Relaxed crystal structures

V3Mo2O12 (Pbcn), relaxed in r2SCAN:
{"group": "Pbcn", "cell": {"a": 12.761, "b": 9.133, "c": 9.197}, "sites": [["V", "4c", 0, 0.0273, 0.25], ["V", "8d", 0.1426, 0.3916, 0.6134], ["Mo", "8d", 0.1197, 0.2491, 0.9686], ["O", "8d", 0.025, 0.3201, 0.5641], ["O", "8d", 0.0687, 0.1364, 0.1313], ["O", "8d", 0.0857, 0.082, 0.8441], ["O", "8d", 0.1414, 0.4217, 0.0848], ["O", "8d", 0.1641, 0.3537, 0.7938], ["O", "8d", 0.2415, 0.316, 0.5073]]}

Cr2V3O12 (Pbcn), relaxed in r2SCAN:
{"group": "Pbcn", "cell": {"a": 12.377, "b": 8.847, "c": 8.881}, "sites": [["V", "4c", 0, 0.0251, 0.25], ["V", "8d", 0.1419, 0.3953, 0.6145], ["Cr", "8d", 0.1258, 0.247, 0.9683], ["O", "8d", 0.0227, 0.3231, 0.5701], ["O", "8d", 0.073, 0.1322, 0.1309], ["O", "8d", 0.0885, 0.0913, 0.8448], ["O", "8d", 0.141, 0.4092, 0.0857], ["O", "8d", 0.1717, 0.3591, 0.7961], ["O", "8d", 0.2387, 0.3176, 0.4955]]}

Cr2Ta3O12 (P2/c), relaxed in r2SCAN:
{"group": "P2/c", "cell": {"a": 12.784, "b": 9.138, "c": 9.242, "beta": 90.06}, "sites": [["Cr", "4g", 0.1217, 0.2488, 0.466], ["Cr", "4g", 0.3772, 0.2516, 0.9705], ["Ta", "2e", 0, 0.978, 0.25], ["Ta", "2f", 0.5, 0.4853, 0.25], ["Ta", "4g", 0.1435, 0.3972, 0.1236], ["Ta", "4g", 0.3575, 0.1031, 0.6225], ["O", "4g", 0.0162, 0.3215, 0.0774], ["O", "4g", 0.0593, 0.136, 0.6054], ["O", "4g", 0.1013, 0.0962, 0.3267], ["O", "4g", 0.1424, 0.4045, 0.5962], ["O", "4g", 0.1698, 0.3657, 0.3195], ["O", "4g", 0.2445, 0.3076, 0.0082], ["O", "4g", 0.2493, 0.1762, 0.5089], ["O", "4g", 0.3314, 0.1311, 0.8154], ["O", "4g", 0.3735, 0.0983, 0.0922], ["O", "4g", 0.3997, 0.3988, 0.8406], ["O", "4g", 0.4292, 0.3743, 0.119], ["O", "4g", 0.4775, 0.1943, 0.5724]]}

Cr2Nb3O12 (P21212), relaxed in r2SCAN:
{"group": "P2_12_12", "cell": {"a": 9.162, "b": 12.842, "c": 9.055}, "sites": [["Cr", "4c", 0.2167, 0.1206, 0.0086], ["Cr", "4c", 0.2241, 0.3703, 0.5009], ["Nb", "2a", 0, 0, 0.2727], ["Nb", "2b", 0, 0.5, 0.7534], ["Nb", "4c", 0.1128, 0.6411, 0.3439], ["Nb", "4c", 0.1245, 0.8588, 0.8525], ["O", "4c", 0.0691, 0.1052, 0.1578], ["O", "4c", 0.0699, 0.3935, 0.6324], ["O", "4c", 0.0731, 0.1656, 0.8808], ["O", "4c", 0.0866, 0.3325, 0.3628], ["O", "4c", 0.142, 0.8745, 0.6487], ["O", "4c", 0.1437, 0.5567, 0.8678], ["O", "4c", 0.1437, 0.6375, 0.1482], ["O", "4c", 0.153, 0.9452, 0.3829], ["O", "4c", 0.1669, 0.5208, 0.4242], ["O", "4c", 0.1775, 0.9795, 0.9399], ["O", "4c", 0.2327, 0.7514, 0.4344], ["O", "4c", 0.2352, 0.7489, 0.9243]]}

Nb3Mo2O12 (Pbcn), relaxed in r2SCAN:
{"group": "Pbcn", "cell": {"a": 13.242, "b": 9.496, "c": 9.588}, "sites": [["Nb", "4c", 0, 0.0242, 0.25], ["Nb", "8d", 0.1431, 0.3928, 0.6163], ["Mo", "8d", 0.1191, 0.2492, 0.9683], ["O", "8d", 0.0216, 0.3151, 0.5664], ["O", "8d", 0.0684, 0.1352, 0.1238], ["O", "8d", 0.0913, 0.0897, 0.843], ["O", "8d", 0.1381, 0.415, 0.085], ["O", "8d", 0.1637, 0.3575, 0.8031], ["O", "8d", 0.2458, 0.313, 0.5095]]}
